Relaxed structures from a DFT study of the reaction H2O(g) → OH* + H* (dissociative adsorption; OH goes to the Ga adatom and H to the N rest atom) at an adatom and the nearest rest atom (bare Ga and bare N) on clean GaN(000-1)-2×2 with Ga adatoms

They can include metastable forms and reference structures, such as a clean host or a free molecule. Learned potentials proposed many of the starting structures, and made any amorphous part.

A slab (Ga51H20N51O), relaxed in r2SCAN+rVV10 with the first 45 atoms held:
123
Lattice="11.0051 0 0 -5.5026 9.5307 0 0 0 27.5" pbc="T T F"
H 0.884 0.057 6
H 2.359 0.795 6
H 7.762 2.325 6
H 6.386 3.234 6
H 7.861 3.972 6
H 2.26 5.502 6
H 0.884 6.411 6
H 2.359 7.149 6
H -3.243 8.679 6
N 1.834 0 6.337
N 7.337 3.177 6.337
N 1.834 6.354 6.337
H 7.337 0 6.707
H -0.917 1.588 6.707
H 4.586 1.588 6.707
H 1.834 3.177 6.707
H -0.917 4.765 6.707
H 4.585 4.765 6.707
H -3.668 6.354 6.707
H -0.917 7.942 6.707
H 4.585 7.942 6.707
Ga 1.834 0 8.277
Ga 7.337 0 8.277
Ga -0.917 1.588 8.277
Ga 4.586 1.588 8.277
Ga 1.834 3.177 8.277
Ga 7.337 3.177 8.277
Ga -0.917 4.765 8.277
Ga 4.585 4.765 8.277
Ga -3.668 6.354 8.277
Ga 1.834 6.354 8.277
Ga -0.917 7.942 8.277
Ga 4.585 7.942 8.277
N 3.668 0 8.915
N 9.171 0 8.915
N 0.917 1.588 8.915
N 6.42 1.588 8.915
N -1.834 3.177 8.915
N 3.668 3.177 8.915
N 0.917 4.765 8.915
N 6.42 4.765 8.915
N -1.834 6.354 8.915
N 3.668 6.354 8.915
N -4.585 7.942 8.915
N 0.917 7.942 8.915
Ga 3.664 3.184 10.849
Ga 9.17 0.005 10.857
Ga 0.915 1.586 10.854
Ga 6.432 1.59 10.863
Ga 9.167 3.171 10.869
Ga 0.923 4.769 10.867
Ga 6.423 4.762 10.854
Ga -1.837 6.356 10.855
Ga 3.663 6.35 10.867
Ga -4.58 7.942 10.868
Ga 0.92 7.94 10.854
Ga -1.841 9.523 10.861
N 1.83 0.01 11.521
N -0.904 1.589 11.519
N 4.586 1.587 11.459
N 1.829 3.166 11.515
N 7.33 3.186 11.521
N -0.916 4.764 11.475
N 4.597 4.764 11.515
N 7.33 6.343 11.518
N 1.829 6.363 11.523
N -0.906 7.944 11.514
N 4.587 7.94 11.476
N 1.827 9.521 11.516
Ga 4.595 1.588 13.369
Ga -0.922 4.757 13.404
Ga 4.581 7.951 13.405
Ga 1.812 0.028 13.47
Ga -0.9 1.588 13.481
Ga 1.812 3.148 13.464
Ga 7.33 3.204 13.475
Ga 4.621 4.772 13.464
Ga 7.322 6.332 13.473
Ga 1.821 6.375 13.477
Ga -0.882 7.935 13.462
Ga 1.827 9.502 13.471
N 3.676 0.013 14.028
N 6.405 1.588 14.03
N -1.836 3.179 14.043
N 3.676 3.164 14.026
N 0.919 4.761 14.036
N -1.833 6.357 14.034
N 3.671 6.351 14.038
N -4.584 7.946 14.038
N 3.667 9.528 14.043
N 0.919 1.589 14.269
N 6.418 4.766 14.268
N 0.915 7.941 14.264
Ga 3.69 0.034 15.916
Ga 6.44 1.585 15.935
Ga 3.69 3.142 15.914
Ga -1.795 3.241 15.989
Ga 0.786 4.763 15.956
Ga -1.77 6.239 15.954
Ga 3.733 6.47 15.958
Ga 6.287 7.944 15.958
Ga 3.703 9.469 15.993
Ga 0.861 1.589 16.37
Ga 6.446 4.731 16.369
Ga 0.944 7.977 16.364
N 4.603 1.589 16.564
N -0.924 4.753 16.636
N 4.577 7.957 16.643
N 7.395 0.116 16.746
N 9.951 1.589 16.749
N 1.904 3.274 16.733
N 4.465 4.756 16.733
N 1.89 6.254 16.718
N -3.614 6.452 16.717
N -1.038 7.95 16.732
N -3.599 9.433 16.735
N 7.396 3.056 16.754
H 4.608 1.59 17.583
Ga 2.735 4.792 17.672
Ga -2.767 7.912 17.673
Ga 8.272 1.607 17.897
O 8.126 1.656 19.674
H 8.578 0.913 20.085

A slab (Ga51H20N51O), relaxed in r2SCAN+rVV10 with the first 45 atoms held:
123
Lattice="11.0051 0 0 -5.5026 9.5307 0 0 0 27.5" pbc="T T F"
H 0.884 0.057 6
H 2.359 0.795 6
H 7.762 2.325 6
H 6.386 3.234 6
H 7.861 3.972 6
H 2.26 5.502 6
H 0.884 6.411 6
H 2.359 7.149 6
H -3.243 8.679 6
N 1.834 0 6.337
N 7.337 3.177 6.337
N 1.834 6.354 6.337
H 7.337 0 6.707
H -0.917 1.588 6.707
H 4.586 1.588 6.707
H 1.834 3.177 6.707
H -0.917 4.765 6.707
H 4.585 4.765 6.707
H -3.668 6.354 6.707
H -0.917 7.942 6.707
H 4.585 7.942 6.707
Ga 1.834 0 8.277
Ga 7.337 0 8.277
Ga -0.917 1.588 8.277
Ga 4.586 1.588 8.277
Ga 1.834 3.177 8.277
Ga 7.337 3.177 8.277
Ga -0.917 4.765 8.277
Ga 4.585 4.765 8.277
Ga -3.668 6.354 8.277
Ga 1.834 6.354 8.277
Ga -0.917 7.942 8.277
Ga 4.585 7.942 8.277
N 3.668 0 8.915
N 9.171 0 8.915
N 0.917 1.588 8.915
N 6.42 1.588 8.915
N -1.834 3.177 8.915
N 3.668 3.177 8.915
N 0.917 4.765 8.915
N 6.42 4.765 8.915
N -1.834 6.354 8.915
N 3.668 6.354 8.915
N -4.585 7.942 8.915
N 0.917 7.942 8.915
Ga -1.838 6.361 10.849
Ga 9.167 0.003 10.857
Ga 0.917 1.585 10.854
Ga 6.427 1.588 10.869
Ga 3.668 3.181 10.855
Ga 9.163 3.167 10.863
Ga 0.927 4.768 10.861
Ga 6.421 4.761 10.854
Ga 3.665 6.349 10.868
Ga -4.58 7.945 10.868
Ga 0.92 7.942 10.854
Ga -1.84 9.527 10.867
N 1.828 0.009 11.523
N -0.905 1.589 11.516
N 4.585 1.587 11.475
N 1.827 3.168 11.514
N 7.332 3.187 11.521
N -0.916 4.764 11.459
N 4.598 4.766 11.518
N 7.332 6.343 11.515
N 1.828 6.362 11.521
N -0.905 7.941 11.515
N 4.586 7.94 11.475
N 1.827 9.52 11.519
Ga 4.595 1.588 13.404
Ga -0.922 4.757 13.369
Ga 4.58 7.951 13.405
Ga 1.822 0.022 13.477
Ga -0.889 1.58 13.471
Ga 1.823 3.143 13.462
Ga 7.316 3.197 13.475
Ga 4.612 4.767 13.473
Ga 7.313 6.326 13.464
Ga 1.821 6.387 13.47
Ga -0.881 7.947 13.464
Ga 1.826 9.515 13.481
N 9.174 0 14.044
N 6.419 1.591 14.043
N -1.827 3.189 14.03
N 3.665 3.177 14.034
N 0.902 4.765 14.028
N -1.827 6.34 14.026
N 3.665 6.354 14.038
N 6.42 7.939 14.038
N -1.831 9.526 14.036
N 0.92 1.59 14.264
N 6.42 4.767 14.268
N 0.916 7.941 14.269
Ga 9.164 3.158 15.935
Ga 0.876 4.763 15.916
Ga -1.815 6.317 15.914
Ga 3.736 0.112 15.956
Ga 6.344 1.586 15.989
Ga 3.736 3.064 15.954
Ga 3.733 6.47 15.958
Ga 6.286 7.944 15.958
Ga 3.705 9.47 15.993
Ga 0.874 1.583 16.364
Ga 6.436 4.725 16.369
Ga 0.945 7.99 16.369
N 4.599 1.588 16.635
N -0.926 4.751 16.565
N 4.576 7.956 16.643
N 7.405 0.119 16.75
N 9.958 1.596 16.747
N 1.887 3.285 16.732
N 4.472 4.767 16.717
N 1.884 6.244 16.735
N -3.601 6.453 16.732
N -1.036 7.93 16.733
N -3.61 9.432 16.718
N 7.411 3.065 16.752
H -0.93 4.745 17.583
Ga 2.785 4.763 17.673
Ga -2.766 7.97 17.672
Ga 8.227 1.583 17.897
O 8.26 1.737 19.674
H 8.689 0.982 20.086
